Relaxed structures: I4/mmm In(101) on Im-3m Mo(111)

7 cells of In(101) on 4 of Mo(111), with [3-1-3] along [10-1]; the film is strained by +1.8% and +1.2% in the plane and −2.4% along its normal. The learned potential PET-MAD placed the film on the substrate, for up to three pairs of terminations. DFT then relaxed up to 6 Å on each side of the interface, with the rest of the substrate held and the rest of the film rigid, and the same atoms of each slab alone.

The interface (In35Mo52), relaxed in r2SCAN+rVV10:
87
Lattice="8.9062 0 0 -4.4531 7.713 0 0 0 36" pbc="T T F"
Mo -2.221 3.851 6.578
Mo 2.232 3.851 6.578
Mo -4.448 7.707 6.578
Mo 0.005 7.707 6.578
Mo 2.231 1.283 7.297
Mo 6.684 1.283 7.297
Mo 0.004 5.139 7.297
Mo 4.457 5.139 7.297
Mo 0.003 2.567 8.022
Mo 4.456 2.567 8.022
Mo -2.223 6.424 8.022
Mo 2.23 6.424 8.022
Mo -2.224 3.853 9.017
Mo 2.229 3.853 9.017
Mo -4.45 7.71 9.017
Mo 0.003 7.71 9.017
Mo 2.229 1.284 9.912
Mo 6.682 1.284 9.912
Mo 0.002 5.141 9.912
Mo 4.455 5.141 9.912
Mo 0.001 2.57 10.804
Mo 4.454 2.57 10.804
Mo -2.225 6.426 10.804
Mo 2.228 6.426 10.804
Mo 0 0 11.759
Mo 4.453 0 11.759
Mo -2.227 3.857 11.759
Mo 2.227 3.857 11.759
Mo 2.237 1.279 12.65
Mo 6.697 1.28 12.652
Mo 0.01 5.126 12.653
Mo 4.468 5.133 12.672
Mo 0.01 2.56 13.576
Mo 4.469 2.565 13.554
Mo -2.215 6.418 13.554
Mo 2.237 6.419 13.555
Mo -2.205 3.84 14.5
Mo 2.242 3.838 14.492
Mo -4.431 7.709 14.493
Mo 0.016 7.699 14.467
Mo 2.261 1.264 15.307
Mo 6.705 1.261 15.317
Mo 0.031 5.119 15.319
Mo 4.488 5.124 15.343
Mo 2.257 6.408 16.247
Mo 4.478 2.55 16.276
Mo -2.203 6.413 16.274
Mo 0.028 2.553 16.357
Mo 2.326 3.871 17.04
Mo 4.487 7.639 17.045
Mo 0.038 7.67 17.027
Mo 6.667 3.853 17.056
In 2.269 1.266 18.222
In 6.689 1.274 18.252
In 0.03 5.121 18.25
In 4.459 3.349 19.046
In -2.888 6.004 19.049
In 2.91 6.06 19.011
In 0.028 2.533 19.68
In -0.004 7.688 20.08
In 2.629 2.013 21.438
In 6.992 0.781 21.527
In -0.573 5.096 21.525
In 5.671 3.573 21.754
In 2.548 5.109 21.751
In -3.566 7.034 21.764
In 8.372 0.713 24.279
In 5.191 1.814 24.279
In 2.01 2.916 24.279
In -1.17 4.018 24.279
In 4.555 5.12 24.279
In 1.374 6.222 24.279
In -1.807 7.324 24.279
In 1.365 1.073 26.842
In 7.09 2.175 26.842
In 3.91 3.277 26.842
In 0.729 4.379 26.842
In -2.452 5.481 26.842
In 3.273 6.583 26.842
In 0.093 7.684 26.842
In 6.439 0.342 29.497
In 3.258 1.444 29.497
In 0.078 2.546 29.497
In 5.803 3.648 29.497
In 2.622 4.75 29.497
In -0.559 5.852 29.497
In -3.739 6.954 29.497

The strained slab of I4/mmm In(101) alone (In35), relaxed in r2SCAN+rVV10:
35
Lattice="8.9062 0 0 -4.4531 7.713 0 0 0 24" pbc="T T F"
In 4.25 0.329 6.714
In 1.069 1.431 6.714
In 6.794 2.533 6.714
In 3.613 3.635 6.714
In 0.433 4.736 6.714
In -2.748 5.838 6.714
In 2.977 6.94 6.714
In 6.329 0.535 9.373
In 3.148 1.637 9.373
In -0.033 2.739 9.373
In 5.693 3.84 9.373
In 2.512 4.942 9.373
In -0.669 6.044 9.373
In -3.85 7.146 9.373
In 8.306 0.795 11.993
In 5.125 1.897 11.993
In 1.944 2.999 11.993
In -1.236 4.101 11.993
In 4.489 5.203 11.993
In 1.308 6.305 11.993
In -1.873 7.406 11.993
In 4.48 0.054 14.555
In 1.299 1.156 14.555
In 7.024 2.258 14.555
In 3.844 3.36 14.555
In 0.663 4.462 14.555
In -2.518 5.563 14.555
In 3.207 6.665 14.555
In 6.373 0.425 17.21
In 3.192 1.527 17.21
In 0.012 2.629 17.21
In 5.737 3.731 17.21
In 2.556 4.832 17.21
In -0.625 5.934 17.21
In -3.805 7.036 17.21
